Relaxed crystal structures

La2Y68Hf3Mo11O144 (P1), relaxed in r2SCAN:
{"group": "P1", "cell": {"a": 19.573, "b": 19.559, "c": 9.303, "alpha": 89.97, "beta": 90.05, "gamma": 120}, "sites": [["La", "1a", 0.0001, -0.0001, -0.0033], ["La", "1a", 0.6903, 0.4605, 0.3155], ["Hf", "1a", 0.3505, 0.2909, 0.9703], ["Hf", "1a", 0.7091, 0.0595, 0.9694], ["Hf", "1a", 0.9405, 0.6485, 0.9686], ["Mo", "1a", 0.4999, 0.0012, 0.0044], ["Mo", "1a", -0.0002, 0.499, 0.005], ["Mo", "1a", 0.5009, 0.5, 0.0068], ["Mo", "1a", 0.3342, 0.1661, 0.3295], ["Mo", "1a", 0.8335, 0.1676, 0.3289], ["Mo", "1a", 0.3336, 0.6668, 0.3321], ["Mo", "1a", 0.8333, 0.6666, 0.3279], ["Mo", "1a", 0.1688, 0.335, 0.6677], ["Mo", "1a", 0.6663, 0.3318, 0.6706], ["Mo", "1a", 0.1661, 0.8306, 0.6667], ["Mo", "1a", 0.6648, 0.8338, 0.6678], ["Y", "1a", 0.0164, 0.1257, 0.6438], ["Y", "1a", 0.5201, 0.1267, 0.6463], ["Y", "1a", 0.0236, 0.6266, 0.6468], ["Y", "1a", 0.5214, 0.6292, 0.6445], ["Y", "1a", 0.3723, 0.3963, 0.6487], ["Y", "1a", 0.8721, 0.3928, 0.6482], ["Y", "1a", 0.371, 0.8928, 0.6429], ["Y", "1a", 0.8746, 0.8907, 0.6439], ["Y", "1a", 0.1072, 0.4782, 0.6434], ["Y", "1a", 0.6047, 0.48, 0.6501], ["Y", "1a", 0.1092, 0.983, 0.6431], ["Y", "1a", 0.6034, 0.9763, 0.6471], ["Y", "1a", 0.4778, 0.3722, 0.3593], ["Y", "1a", 0.9787, 0.3723, 0.3597], ["Y", "1a", 0.4788, 0.8729, 0.3556], ["Y", "1a", 0.9808, 0.8712, 0.3488], ["Y", "1a", 0.1273, 0.109, 0.3502], ["Y", "1a", 0.6256, 0.1068, 0.3589], ["Y", "1a", 0.1284, 0.6063, 0.3557], ["Y", "1a", 0.6261, 0.6063, 0.3604], ["Y", "1a", 0.3938, 0.0215, 0.3579], ["Y", "1a", 0.8906, 0.0182, 0.35], ["Y", "1a", 0.3936, 0.5211, 0.357], ["Y", "1a", 0.8956, 0.5185, 0.3586], ["Y", "1a", 0.8535, 0.2915, 0.9788], ["Y", "1a", 0.3539, 0.7937, 0.9771], ["Y", "1a", 0.855, 0.794, 0.9782], ["Y", "1a", 0.2057, 0.0603, 0.9768], ["Y", "1a", 0.2067, 0.5601, 0.9774], ["Y", "1a", 0.7082, 0.5607, 0.9767], ["Y", "1a", 0.4385, 0.1453, 0.9795], ["Y", "1a", 0.9396, 0.1451, 0.9771], ["Y", "1a", 0.4399, 0.6464, 0.9775], ["Y", "1a", 0.312, 0.0389, 0.6904], ["Y", "1a", 0.8096, 0.038, 0.6826], ["Y", "1a", 0.3128, 0.5402, 0.6891], ["Y", "1a", 0.8124, 0.5377, 0.6877], ["Y", "1a", 0.4597, 0.2733, 0.6895], ["Y", "1a", 0.9608, 0.2728, 0.6909], ["Y", "1a", 0.4598, 0.7728, 0.6887], ["Y", "1a", 0.9615, 0.7709, 0.6822], ["Y", "1a", 0.2283, 0.19, 0.6827], ["Y", "1a", 0.7258, 0.1861, 0.6882], ["Y", "1a", 0.2277, 0.6872, 0.6888], ["Y", "1a", 0.7275, 0.688, 0.691], ["Y", "1a", 0.1885, 0.4605, 0.3106], ["Y", "1a", 0.1872, 0.9583, 0.3127], ["Y", "1a", 0.6872, 0.9634, 0.3093], ["Y", "1a", 0.0413, 0.2287, 0.3132], ["Y", "1a", 0.5382, 0.2269, 0.3102], ["Y", "1a", 0.0368, 0.7237, 0.3085], ["Y", "1a", 0.5392, 0.7283, 0.3107], ["Y", "1a", 0.2755, 0.3125, 0.3098], ["Y", "1a", 0.7729, 0.3093, 0.3107], ["Y", "1a", 0.2722, 0.8116, 0.3102], ["Y", "1a", 0.7713, 0.8127, 0.3139], ["Y", "1a", 0.1453, 0.2065, 0.0214], ["Y", "1a", 0.6436, 0.2039, 0.0243], ["Y", "1a", 0.1445, 0.704, 0.0197], ["Y", "1a", 0.647, 0.7077, 0.0257], ["Y", "1a", 0.296, 0.4399, 0.0202], ["Y", "1a", 0.7975, 0.4381, 0.0193], ["Y", "1a", 0.2918, 0.9387, 0.0245], ["Y", "1a", 0.7933, 0.9385, 0.0214], ["Y", "1a", 0.0611, 0.3531, 0.0254], ["Y", "1a", 0.5596, 0.3552, 0.0218], ["Y", "1a", 0.0613, 0.8541, 0.0202], ["Y", "1a", 0.5601, 0.856, 0.0199], ["O", "1a", 0.0137, 0.1101, 0.3929], ["O", "1a", 0.5156, 0.1123, 0.4034], ["O", "1a", 0.0163, 0.6101, 0.4007], ["O", "1a", 0.5155, 0.6123, 0.4008], ["O", "1a", 0.3885, 0.4048, 0.403], ["O", "1a", 0.8874, 0.4019, 0.4056], ["O", "1a", 0.3882, 0.9043, 0.3993], ["O", "1a", 0.8899, 0.904, 0.393], ["O", "1a", 0.0959, 0.4839, 0.3999], ["O", "1a", 0.5914, 0.4835, 0.406], ["O", "1a", 0.0962, 0.9857, 0.3922], ["O", "1a", 0.595, 0.9848, 0.4015], ["O", "1a", 0.4831, 0.3883, 0.6055], ["O", "1a", 0.984, 0.3879, 0.603], ["O", "1a", 0.4826, 0.8881, 0.5993], ["O", "1a", 0.9869, 0.8879, 0.6007], ["O", "1a", 0.1114, 0.0984, 0.6011], ["O", "1a", 0.6104, 0.0949, 0.6037], ["O", "1a", 0.1125, 0.5948, 0.5993], ["O", "1a", 0.6119, 0.5966, 0.6035], ["O", "1a", 0.4042, 0.0162, 0.6013], ["O", "1a", 0.9011, 0.0129, 0.6013], ["O", "1a", 0.4054, 0.5174, 0.6005], ["O", "1a", 0.9054, 0.5153, 0.6033], ["O", "1a", 0.3496, 0.2813, 0.7429], ["O", "1a", 0.8467, 0.2764, 0.7365], ["O", "1a", 0.349, 0.7785, 0.7344], ["O", "1a", 0.8513, 0.773, 0.7268], ["O", "1a", 0.227, 0.078, 0.726], ["O", "1a", 0.7183, 0.0684, 0.7415], ["O", "1a", 0.2217, 0.5703, 0.7347], ["O", "1a", 0.7231, 0.5704, 0.7363], ["O", "1a", 0.4302, 0.1525, 0.737], ["O", "1a", 0.9218, 0.1487, 0.7265], ["O", "1a", 0.4294, 0.6514, 0.7348], ["O", "1a", 0.9316, 0.6493, 0.7415], ["O", "1a", 0.3181, 0.0534, 0.9312], ["O", "1a", 0.8101, 0.0587, 0.9311], ["O", "1a", 0.3182, 0.5555, 0.9352], ["O", "1a", 0.826, 0.5598, 0.9393], ["O", "1a", 0.4382, 0.2638, 0.9415], ["O", "1a", 0.9466, 0.2647, 0.9316], ["O", "1a", 0.4446, 0.7626, 0.935], ["O", "1a", 0.941, 0.7506, 0.9311], ["O", "1a", 0.2485, 0.1897, 0.9317], ["O", "1a", 0.7347, 0.1737, 0.9402], ["O", "1a", 0.238, 0.6819, 0.9348], ["O", "1a", 0.7352, 0.6813, 0.9319], ["O", "1a", 0.1829, 0.4444, 0.0654], ["O", "1a", 0.6846, 0.443, 0.0543], ["O", "1a", 0.1845, 0.9444, 0.072], ["O", "1a", 0.6815, 0.9525, 0.0639], ["O", "1a", 0.0552, 0.2398, 0.0728], ["O", "1a", 0.5541, 0.2376, 0.0629], ["O", "1a", 0.0475, 0.7282, 0.0629], ["O", "1a", 0.5557, 0.7384, 0.0656], ["O", "1a", 0.2709, 0.3183, 0.0645], ["O", "1a", 0.761, 0.314, 0.0624], ["O", "1a", 0.2618, 0.8171, 0.065], ["O", "1a", 0.7602, 0.8151, 0.0733], ["O", "1a", 0.1522, 0.2276, 0.2706], ["O", "1a", 0.6495, 0.2223, 0.2665], ["O", "1a", 0.15, 0.7207, 0.2629], ["O", "1a", 0.6495, 0.7206, 0.2704], ["O", "1a", 0.2792, 0.429, 0.2635], ["O", "1a", 0.7832, 0.4266, 0.26], ["O", "1a", 0.2795, 0.9291, 0.2691], ["O", "1a", 0.772, 0.9247, 0.2705], ["O", "1a", 0.0709, 0.3502, 0.27], ["O", "1a", 0.5665, 0.3472, 0.2624], ["O", "1a", 0.0753, 0.847, 0.2694], ["O", "1a", 0.571, 0.8506, 0.2633], ["O", "1a", 0.0294, 0.1192, 0.8811], ["O", "1a", 0.5196, 0.0923, 0.8899], ["O", "1a", 0.0122, 0.5943, 0.8959], ["O", "1a", 0.5139, 0.5844, 0.8838], ["O", "1a", 0.4047, 0.4164, 0.8984], ["O", "1a", 0.9074, 0.4259, 0.8925], ["O", "1a", 0.4155, 0.9296, 0.883], ["O", "1a", 0.8805, 0.9098, 0.8815], ["O", "1a", 0.0708, 0.4856, 0.8831], ["O", "1a", 0.5731, 0.4801, 0.8921], ["O", "1a", 0.0899, 0.9705, 0.8805], ["O", "1a", 0.5836, 0.989, 0.8983], ["O", "1a", 0.4833, 0.4113, 0.1186], ["O", "1a", 0.9831, 0.4102, 0.1146], ["O", "1a", 0.4812, 0.9089, 0.1107], ["O", "1a", 0.9721, 0.8805, 0.1091], ["O", "1a", 0.1197, 0.0909, 0.1107], ["O", "1a", 0.5875, 0.0729, 0.1199], ["O", "1a", 0.0922, 0.5724, 0.1106], ["O", "1a", 0.59, 0.5725, 0.1147], ["O", "1a", 0.4269, 0.018, 0.1121], ["O", "1a", 0.9089, 0.0284, 0.1106], ["O", "1a", 0.4276, 0.5189, 0.1119], ["O", "1a", 0.9293, 0.5179, 0.1169], ["O", "1a", 0.3532, 0.2567, 0.2067], ["O", "1a", 0.8518, 0.261, 0.2224], ["O", "1a", 0.3516, 0.7578, 0.2204], ["O", "1a", 0.8456, 0.7535, 0.2252], ["O", "1a", 0.2508, 0.093, 0.2195], ["O", "1a", 0.7438, 0.0968, 0.2042], ["O", "1a", 0.2424, 0.5937, 0.2209], ["O", "1a", 0.742, 0.5949, 0.2175], ["O", "1a", 0.4097, 0.1485, 0.2232], ["O", "1a", 0.9068, 0.1573, 0.2201], ["O", "1a", 0.4063, 0.6486, 0.2204], ["O", "1a", 0.9037, 0.6484, 0.2029], ["O", "1a", 0.3177, 0.0784, 0.4485], ["O", "1a", 0.8106, 0.0739, 0.4384], ["O", "1a", 0.3158, 0.5761, 0.4447], ["O", "1a", 0.8194, 0.5749, 0.4425], ["O", "1a", 0.4255, 0.2413, 0.4456], ["O", "1a", 0.9206, 0.2387, 0.4489], ["O", "1a", 0.4245, 0.7397, 0.4441], ["O", "1a", 0.9277, 0.7377, 0.4382], ["O", "1a", 0.2625, 0.1885, 0.4384], ["O", "1a", 0.7571, 0.1841, 0.4424], ["O", "1a", 0.261, 0.6847, 0.4445], ["O", "1a", 0.7607, 0.6802, 0.4489], ["O", "1a", 0.1877, 0.4264, 0.5536], ["O", "1a", 0.6859, 0.4272, 0.5717], ["O", "1a", 0.1844, 0.9241, 0.5608], ["O", "1a", 0.683, 0.9241, 0.5513], ["O", "1a", 0.0753, 0.2599, 0.5616], ["O", "1a", 0.5777, 0.262, 0.5539], ["O", "1a", 0.0767, 0.7585, 0.5505], ["O", "1a", 0.5735, 0.7613, 0.5539], ["O", "1a", 0.2406, 0.3165, 0.5518], ["O", "1a", 0.7377, 0.3148, 0.5544], ["O", "1a", 0.2392, 0.8123, 0.5531], ["O", "1a", 0.74, 0.8154, 0.5621], ["O", "1a", 0.1618, 0.2541, 0.7842], ["O", "1a", 0.6508, 0.2421, 0.7822], ["O", "1a", 0.1489, 0.7372, 0.7757], ["O", "1a", 0.6447, 0.742, 0.7797], ["O", "1a", 0.2629, 0.4112, 0.7759], ["O", "1a", 0.7599, 0.4059, 0.7799], ["O", "1a", 0.2586, 0.9031, 0.778], ["O", "1a", 0.7456, 0.9079, 0.7844], ["O", "1a", 0.097, 0.3551, 0.7791], ["O", "1a", 0.5903, 0.3454, 0.7825], ["O", "1a", 0.0922, 0.8377, 0.7829], ["O", "1a", 0.5887, 0.8521, 0.7755]]}

La2Y68Th3Mo11O144 (P1), relaxed in r2SCAN:
{"group": "P1", "cell": {"a": 19.647, "b": 19.638, "c": 9.35, "alpha": 89.97, "beta": 90.05, "gamma": 120}, "sites": [["La", "1a", -0.0001, 0.0001, -0.0037], ["La", "1a", 0.6892, 0.4607, 0.313], ["Th", "1a", 0.3558, 0.2952, 0.9816], ["Th", "1a", 0.7042, 0.0609, 0.9809], ["Th", "1a", 0.9393, 0.6435, 0.9801], ["Mo", "1a", 0.4971, -0.0015, -0.003], ["Mo", "1a", 0.0022, 0.4992, -0.0019], ["Mo", "1a", 0.5005, 0.5024, 0.0001], ["Mo", "1a", 0.3335, 0.1634, 0.336], ["Mo", "1a", 0.836, 0.1701, 0.3355], ["Mo", "1a", 0.3334, 0.667, 0.3335], ["Mo", "1a", 0.8311, 0.6672, 0.3343], ["Mo", "1a", 0.1678, 0.3351, 0.6699], ["Mo", "1a", 0.6661, 0.332, 0.6676], ["Mo", "1a", 0.1669, 0.8317, 0.6689], ["Mo", "1a", 0.6645, 0.833, 0.6702], ["Y", "1a", 0.0164, 0.1265, 0.6444], ["Y", "1a", 0.5206, 0.1261, 0.6404], ["Y", "1a", 0.0221, 0.626, 0.6395], ["Y", "1a", 0.5202, 0.6293, 0.6446], ["Y", "1a", 0.373, 0.3958, 0.6412], ["Y", "1a", 0.8729, 0.3945, 0.6421], ["Y", "1a", 0.3709, 0.8922, 0.6419], ["Y", "1a", 0.8736, 0.8905, 0.6446], ["Y", "1a", 0.1079, 0.4793, 0.6426], ["Y", "1a", 0.6033, 0.4794, 0.6446], ["Y", "1a", 0.1093, 0.9829, 0.6435], ["Y", "1a", 0.6039, 0.9781, 0.6395], ["Y", "1a", 0.475, 0.3698, 0.3535], ["Y", "1a", 0.98, 0.3753, 0.3579], ["Y", "1a", 0.478, 0.8719, 0.3552], ["Y", "1a", 0.9814, 0.8726, 0.3506], ["Y", "1a", 0.1253, 0.1086, 0.3523], ["Y", "1a", 0.6285, 0.1068, 0.3523], ["Y", "1a", 0.1293, 0.607, 0.3554], ["Y", "1a", 0.622, 0.605, 0.3599], ["Y", "1a", 0.395, 0.0203, 0.3563], ["Y", "1a", 0.8907, 0.0171, 0.3522], ["Y", "1a", 0.3927, 0.5219, 0.357], ["Y", "1a", 0.8956, 0.5222, 0.3524], ["Y", "1a", 0.8562, 0.2965, 0.9751], ["Y", "1a", 0.354, 0.7935, 0.9775], ["Y", "1a", 0.8546, 0.7944, 0.9775], ["Y", "1a", 0.2055, 0.0603, 0.9753], ["Y", "1a", 0.2066, 0.5608, 0.9778], ["Y", "1a", 0.7036, 0.5589, 0.9722], ["Y", "1a", 0.4402, 0.1429, 0.9757], ["Y", "1a", 0.9393, 0.1453, 0.9759], ["Y", "1a", 0.4391, 0.6463, 0.9782], ["Y", "1a", 0.3128, 0.0383, 0.6913], ["Y", "1a", 0.8109, 0.0394, 0.6832], ["Y", "1a", 0.3118, 0.5397, 0.6894], ["Y", "1a", 0.8089, 0.5365, 0.6805], ["Y", "1a", 0.4616, 0.2715, 0.6818], ["Y", "1a", 0.9613, 0.2747, 0.6916], ["Y", "1a", 0.4602, 0.7728, 0.6888], ["Y", "1a", 0.9601, 0.7716, 0.6827], ["Y", "1a", 0.2277, 0.1886, 0.683], ["Y", "1a", 0.7277, 0.1901, 0.6806], ["Y", "1a", 0.2278, 0.6882, 0.689], ["Y", "1a", 0.7256, 0.6873, 0.6917], ["Y", "1a", 0.1876, 0.4611, 0.3127], ["Y", "1a", 0.1876, 0.9589, 0.3128], ["Y", "1a", 0.6856, 0.9589, 0.3149], ["Y", "1a", 0.0406, 0.229, 0.3134], ["Y", "1a", 0.538, 0.2263, 0.3084], ["Y", "1a", 0.0415, 0.7274, 0.314], ["Y", "1a", 0.5383, 0.7274, 0.3131], ["Y", "1a", 0.272, 0.3142, 0.3151], ["Y", "1a", 0.7736, 0.3107, 0.3088], ["Y", "1a", 0.2731, 0.8124, 0.3123], ["Y", "1a", 0.7707, 0.8121, 0.3139], ["Y", "1a", 0.1422, 0.2047, 0.0219], ["Y", "1a", 0.6456, 0.2078, 0.0219], ["Y", "1a", 0.1493, 0.7078, 0.0219], ["Y", "1a", 0.6465, 0.7069, 0.0266], ["Y", "1a", 0.2922, 0.4414, 0.0224], ["Y", "1a", 0.7939, 0.4367, 0.0167], ["Y", "1a", 0.2921, 0.9394, 0.0253], ["Y", "1a", 0.795, 0.9377, 0.022], ["Y", "1a", 0.0604, 0.3533, 0.0261], ["Y", "1a", 0.5612, 0.3532, 0.0192], ["Y", "1a", 0.0621, 0.8574, 0.0207], ["Y", "1a", 0.5586, 0.8512, 0.0221], ["O", "1a", 0.0126, 0.1111, 0.3952], ["O", "1a", 0.5161, 0.1116, 0.3981], ["O", "1a", 0.0177, 0.6103, 0.3979], ["O", "1a", 0.5141, 0.6121, 0.4013], ["O", "1a", 0.3885, 0.4065, 0.4], ["O", "1a", 0.8882, 0.4038, 0.4004], ["O", "1a", 0.3886, 0.9041, 0.3988], ["O", "1a", 0.8887, 0.9026, 0.3955], ["O", "1a", 0.0961, 0.485, 0.3995], ["O", "1a", 0.59, 0.4833, 0.4011], ["O", "1a", 0.0975, 0.9867, 0.3944], ["O", "1a", 0.5933, 0.9836, 0.3983], ["O", "1a", 0.4829, 0.3868, 0.5989], ["O", "1a", 0.9851, 0.3898, 0.6002], ["O", "1a", 0.4826, 0.8874, 0.5979], ["O", "1a", 0.9867, 0.8891, 0.6025], ["O", "1a", 0.1102, 0.0977, 0.6028], ["O", "1a", 0.6121, 0.0967, 0.5966], ["O", "1a", 0.1133, 0.596, 0.598], ["O", "1a", 0.6097, 0.5962, 0.6014], ["O", "1a", 0.4045, 0.0151, 0.5986], ["O", "1a", 0.9018, 0.013, 0.6033], ["O", "1a", 0.4041, 0.5174, 0.5995], ["O", "1a", 0.9038, 0.5158, 0.5966], ["O", "1a", 0.3506, 0.2796, 0.7296], ["O", "1a", 0.8491, 0.2796, 0.7318], ["O", "1a", 0.3494, 0.7787, 0.7354], ["O", "1a", 0.849, 0.7726, 0.725], ["O", "1a", 0.2273, 0.0765, 0.7243], ["O", "1a", 0.7199, 0.0715, 0.7283], ["O", "1a", 0.2215, 0.571, 0.7359], ["O", "1a", 0.7201, 0.5701, 0.7317], ["O", "1a", 0.4305, 0.1502, 0.7322], ["O", "1a", 0.923, 0.1509, 0.7249], ["O", "1a", 0.4285, 0.651, 0.7361], ["O", "1a", 0.929, 0.6487, 0.7284], ["O", "1a", 0.3187, 0.0537, 0.9306], ["O", "1a", 0.8139, 0.0544, 0.9257], ["O", "1a", 0.3174, 0.5562, 0.936], ["O", "1a", 0.8155, 0.5529, 0.9264], ["O", "1a", 0.4449, 0.2602, 0.929], ["O", "1a", 0.9462, 0.2653, 0.9309], ["O", "1a", 0.4438, 0.7616, 0.9356], ["O", "1a", 0.9451, 0.7595, 0.9259], ["O", "1a", 0.2396, 0.1857, 0.9257], ["O", "1a", 0.7383, 0.1846, 0.9276], ["O", "1a", 0.2391, 0.6827, 0.9355], ["O", "1a", 0.7345, 0.6808, 0.9313], ["O", "1a", 0.1819, 0.4456, 0.0676], ["O", "1a", 0.6827, 0.4422, 0.0539], ["O", "1a", 0.1855, 0.9458, 0.0735], ["O", "1a", 0.6807, 0.9438, 0.0679], ["O", "1a", 0.0538, 0.2398, 0.0744], ["O", "1a", 0.5547, 0.2368, 0.0626], ["O", "1a", 0.0567, 0.7373, 0.0665], ["O", "1a", 0.5543, 0.7366, 0.068], ["O", "1a", 0.2623, 0.3191, 0.0681], ["O", "1a", 0.7619, 0.3161, 0.0626], ["O", "1a", 0.2637, 0.8182, 0.0672], ["O", "1a", 0.7596, 0.814, 0.0747], ["O", "1a", 0.1503, 0.2267, 0.2737], ["O", "1a", 0.6505, 0.2222, 0.2634], ["O", "1a", 0.1522, 0.7212, 0.2645], ["O", "1a", 0.6487, 0.72, 0.2708], ["O", "1a", 0.2786, 0.431, 0.2652], ["O", "1a", 0.7833, 0.4286, 0.2572], ["O", "1a", 0.2799, 0.9296, 0.2693], ["O", "1a", 0.7728, 0.9242, 0.2735], ["O", "1a", 0.0705, 0.3508, 0.2701], ["O", "1a", 0.5651, 0.3463, 0.2593], ["O", "1a", 0.0757, 0.8491, 0.2724], ["O", "1a", 0.5691, 0.8485, 0.2651], ["O", "1a", 0.0286, 0.1196, 0.8821], ["O", "1a", 0.5177, 0.0895, 0.8847], ["O", "1a", 0.0202, 0.5904, 0.8835], ["O", "1a", 0.5182, 0.5909, 0.8883], ["O", "1a", 0.4089, 0.4293, 0.8856], ["O", "1a", 0.9096, 0.4275, 0.8873], ["O", "1a", 0.4092, 0.9277, 0.8861], ["O", "1a", 0.8802, 0.9092, 0.8828], ["O", "1a", 0.0724, 0.4813, 0.8864], ["O", "1a", 0.5717, 0.4819, 0.8867], ["O", "1a", 0.0903, 0.9712, 0.8813], ["O", "1a", 0.5708, 0.9803, 0.8846], ["O", "1a", 0.4803, 0.4074, 0.1059], ["O", "1a", 0.9819, 0.4099, 0.1121], ["O", "1a", 0.4823, 0.9104, 0.1105], ["O", "1a", 0.9723, 0.8825, 0.1131], ["O", "1a", 0.118, 0.0898, 0.1147], ["O", "1a", 0.5926, 0.0743, 0.1058], ["O", "1a", 0.0907, 0.5723, 0.1102], ["O", "1a", 0.5905, 0.5714, 0.1132], ["O", "1a", 0.428, 0.0189, 0.1106], ["O", "1a", 0.91, 0.0285, 0.1146], ["O", "1a", 0.4279, 0.5178, 0.1124], ["O", "1a", 0.928, 0.52, 0.1053], ["O", "1a", 0.354, 0.2627, 0.2288], ["O", "1a", 0.8493, 0.2588, 0.2188], ["O", "1a", 0.3523, 0.7581, 0.2215], ["O", "1a", 0.8449, 0.7514, 0.2228], ["O", "1a", 0.2546, 0.0959, 0.2147], ["O", "1a", 0.7374, 0.0923, 0.2276], ["O", "1a", 0.2419, 0.5945, 0.222], ["O", "1a", 0.7478, 0.596, 0.2108], ["O", "1a", 0.4093, 0.1504, 0.2199], ["O", "1a", 0.9038, 0.1585, 0.2157], ["O", "1a", 0.4054, 0.6478, 0.2216], ["O", "1a", 0.9094, 0.647, 0.2265], ["O", "1a", 0.3178, 0.0771, 0.449], ["O", "1a", 0.8159, 0.0773, 0.4409], ["O", "1a", 0.3152, 0.5767, 0.4456], ["O", "1a", 0.815, 0.5738, 0.443], ["O", "1a", 0.4272, 0.2389, 0.4439], ["O", "1a", 0.9219, 0.2408, 0.4494], ["O", "1a", 0.4239, 0.7391, 0.4448], ["O", "1a", 0.9248, 0.7399, 0.4405], ["O", "1a", 0.2602, 0.1829, 0.4408], ["O", "1a", 0.7598, 0.1888, 0.4418], ["O", "1a", 0.2617, 0.6852, 0.4455], ["O", "1a", 0.7582, 0.6788, 0.4487], ["O", "1a", 0.1871, 0.4277, 0.5548], ["O", "1a", 0.6851, 0.4271, 0.5675], ["O", "1a", 0.185, 0.9235, 0.5594], ["O", "1a", 0.6813, 0.9232, 0.5523], ["O", "1a", 0.076, 0.2616, 0.5601], ["O", "1a", 0.5773, 0.2616, 0.5509], ["O", "1a", 0.0778, 0.7582, 0.5514], ["O", "1a", 0.5722, 0.7598, 0.5552], ["O", "1a", 0.2411, 0.3181, 0.5527], ["O", "1a", 0.738, 0.3154, 0.5511], ["O", "1a", 0.2407, 0.813, 0.5543], ["O", "1a", 0.7383, 0.8144, 0.5607], ["O", "1a", 0.1599, 0.2541, 0.7826], ["O", "1a", 0.6484, 0.2422, 0.7778], ["O", "1a", 0.1512, 0.7399, 0.7781], ["O", "1a", 0.645, 0.7419, 0.7801], ["O", "1a", 0.2604, 0.4112, 0.7781], ["O", "1a", 0.7591, 0.404, 0.7758], ["O", "1a", 0.2587, 0.9041, 0.7784], ["O", "1a", 0.7457, 0.9064, 0.7824], ["O", "1a", 0.0961, 0.3546, 0.7794], ["O", "1a", 0.5921, 0.3477, 0.7781], ["O", "1a", 0.0936, 0.8395, 0.7812], ["O", "1a", 0.5886, 0.8495, 0.778]]}
